Relaxed surfaces of AlScO3 (C2/m)

Miller indices refer to the conventional cell with roughly a = 12.6 Å, b = 3.1 Å, c = 5.8 Å, beta = 103.0°. A slab's termination, or an adsorbate's site, needn't be the most stable one. Unless it was free, the lattice is the bulk crystal's, which may come from another functional.

A (100) slab (4 Al, 12 O and 4 Sc atoms), relaxed in RPBE:
20
Lattice="3.1576 0 0 0 5.9312 0 0 0 25.5246" pbc="T T F"
O 0 0.455 7.554
O 0 3.199 7.588
Sc 1.579 1.821 7.827
Al 0 4.8 8.404
O 1.579 4.827 9.352
O 1.579 1.799 9.896
Al 0 1.854 10.802
Sc 1.579 4.776 11.495
O 0 3.455 11.568
O 0 0.344 11.777
O 1.579 4.942 13.747
Sc 0 0.509 14.03
O 1.579 1.83 13.957
Al 1.579 3.432 14.723
O 0 3.486 15.629
O 0 0.458 16.173
Al 1.579 0.485 17.12
Sc 0 3.465 17.698
O 1.579 2.086 17.936
O 1.579 4.831 17.97

A (100) slab with C added as an adsorbate (8 Al, 1 C, 24 O and 8 Sc atoms, net moment 2 μB), relaxed in RPBE with the first 26 atoms held:
41
Lattice="-6.3152 0 0 -3.1576 -5.9312 0 0 0 25.5246" pbc="T T F"
O -6.315 -5.477 6.304
O -3.158 -5.477 6.304
O -6.315 -2.732 6.338
O -3.158 -2.732 6.338
Sc -7.894 -4.111 6.577
Sc -4.736 -4.111 6.577
Al -6.315 -1.131 7.154
Al -3.158 -1.131 7.154
O -4.736 -1.104 8.102
O -1.579 -1.104 8.102
O -7.894 -4.132 8.646
O -4.736 -4.132 8.646
Al -6.315 -4.077 9.552
Al -3.158 -4.077 9.552
Sc -4.736 -1.155 10.245
Sc -1.579 -1.155 10.245
O -6.315 -2.476 10.318
O -3.158 -2.476 10.318
O -6.315 -5.588 10.527
O -3.158 -5.588 10.527
O -4.736 -0.99 12.497
O -1.579 -0.99 12.497
O -7.894 -4.101 12.707
O -4.736 -4.101 12.707
Sc -6.315 -5.422 12.78
Sc -3.158 -5.422 12.78
Al -4.737 -2.491 13.508
Al -1.579 -2.503 13.51
O -6.316 -2.446 14.43
O -3.157 -2.446 14.431
O -6.304 -5.487 14.898
O -3.169 -5.488 14.899
Al -4.737 -5.32 15.747
Al -7.894 -5.503 15.831
O -7.895 -3.896 16.581
Sc -6.295 -2.546 16.592
Sc -3.177 -2.548 16.59
O -4.737 -3.871 16.744
O -4.736 -1.131 16.697
O -1.581 -0.921 16.736
C -1.577 -1.452 18.011

A (100) slab with C added as an adsorbate (8 Al, 1 C, 24 O and 8 Sc atoms, net moment 2 μB), relaxed in RPBE with the first 26 atoms held:
41
Lattice="-6.3152 0 0 -3.1576 -5.9312 0 0 0 25.5246" pbc="T T F"
O -6.315 -5.477 6.304
O -3.158 -5.477 6.304
O -6.315 -2.732 6.338
O -3.158 -2.732 6.338
Sc -7.894 -4.111 6.577
Sc -4.736 -4.111 6.577
Al -6.315 -1.131 7.154
Al -3.158 -1.131 7.154
O -4.736 -1.104 8.102
O -1.579 -1.104 8.102
O -7.894 -4.132 8.646
O -4.736 -4.132 8.646
Al -6.315 -4.077 9.552
Al -3.158 -4.077 9.552
Sc -4.736 -1.155 10.245
Sc -1.579 -1.155 10.245
O -6.315 -2.476 10.318
O -3.158 -2.476 10.318
O -6.315 -5.588 10.527
O -3.158 -5.588 10.527
O -4.736 -0.99 12.497
O -1.579 -0.99 12.497
O -7.894 -4.101 12.707
O -4.736 -4.101 12.707
Sc -6.315 -5.422 12.78
Sc -3.158 -5.422 12.78
Al -4.737 -2.506 13.51
Al -1.58 -2.495 13.509
O -6.318 -2.451 14.433
O -3.157 -2.451 14.431
O -6.328 -5.475 14.899
O -3.147 -5.472 14.899
Al -7.895 -5.592 15.756
Al -4.738 -5.406 15.831
Sc -6.298 -2.404 16.597
Sc -3.18 -2.403 16.594
O -1.581 -1.061 16.625
O -7.892 -4.035 16.7
O -4.739 -3.828 16.659
O -4.737 -1.088 16.786
C -7.899 -3.534 17.99
